Relaxed crystal structures

Sc2ReTc3 (P63/mmc), relaxed in r2SCAN:
{"group": "P6_3/mmc", "cell": {"a": 5.242, "c": 8.501}, "sites": [["Sc", "4f", "1/3", "2/3", 0.062], ["Re", "2a", 0, 0, 0], ["Tc", "6h", 0.8275, 0.655, 0.25]]}

Sc2Ru3Si (P63/mmc), relaxed in r2SCAN:
{"group": "P6_3/mmc", "cell": {"a": 5.287, "c": 7.846}, "sites": [["Sc", "4f", "1/3", "2/3", 0.0641], ["Si", "2a", 0, 0, 0], ["Ru", "6h", 0.8291, 0.6582, 0.25]]}

Sc2Os3Si (P63/mmc), relaxed in r2SCAN:
{"group": "P6_3/mmc", "cell": {"a": 5.291, "c": 7.931}, "sites": [["Sc", "4f", "1/3", "2/3", 0.0658], ["Si", "2a", 0, 0, 0], ["Os", "6h", 0.8285, 0.657, 0.25]]}

Sc2ReRu (Fm-3m), relaxed in r2SCAN:
{"group": "Fm-3m", "cell": {"a": 6.44}, "sites": [["Sc", "8c", 0.25, 0.25, 0.25], ["Re", "4a", 0, 0, 0], ["Ru", "4b", 0.5, 0.5, 0.5]]}

Sc2ReRu (P4/mmm), relaxed in r2SCAN:
{"group": "P4/mmm", "cell": {"a": 4.714, "c": 6.231}, "sites": [["Re", "2g", 0, 0, 0.2024], ["Ru", "2h", 0.5, 0.5, 0.2531], ["Sc", "2f", 0, 0.5, 0], ["Sc", "2e", 0, 0.5, 0.5]]}

Sc2MoTc3 (P63/mmc), relaxed in r2SCAN:
{"group": "P6_3/mmc", "cell": {"a": 5.297, "c": 8.444}, "sites": [["Sc", "4f", "1/3", "2/3", 0.0622], ["Mo", "2a", 0, 0, 0], ["Tc", "6h", 0.8274, 0.6548, 0.25]]}

Sc2Tc3Ru (P63/mmc), relaxed in r2SCAN:
{"group": "P6_3/mmc", "cell": {"a": 5.103, "c": 8.82}, "sites": [["Sc", "4f", "1/3", "2/3", 0.0633], ["Ru", "2a", 0, 0, 0], ["Tc", "6h", 0.8283, 0.6566, 0.25]]}

Sc2Os3Al (P63/mmc), relaxed in r2SCAN:
{"group": "P6_3/mmc", "cell": {"a": 5.256, "c": 8.261}, "sites": [["Sc", "4f", "1/3", "2/3", 0.0666], ["Al", "2a", 0, 0, 0], ["Os", "6h", 0.8284, 0.6568, 0.25]]}

Sc2WOs3 (P63/mmc), relaxed in LDA:
{"group": "P6_3/mmc", "cell": {"a": 5.272, "c": 8.155}, "sites": [["Sc", "4f", "1/3", "2/3", 0.0653], ["W", "2a", 0, 0, 0], ["Os", "6h", 0.8262, 0.6524, 0.25]]}

Sc3ZrTc8 (P3m1), relaxed in r2SCAN:
{"group": "P3m1", "cell": {"a": 5.208, "c": 8.6}, "sites": [["Zr", "1b", "1/3", "2/3", 0.063], ["Sc", "1b", "1/3", "2/3", 0.4393], ["Sc", "1c", "2/3", "1/3", 0.5627], ["Sc", "1c", "2/3", "1/3", 0.9356], ["Tc", "1a", 0, 0, 0.0012], ["Tc", "1a", 0, 0, 0.4984], ["Tc", "3d", 0.8276, 0.1724, 0.2504], ["Tc", "3d", 0.1715, 0.8285, 0.7502]]}
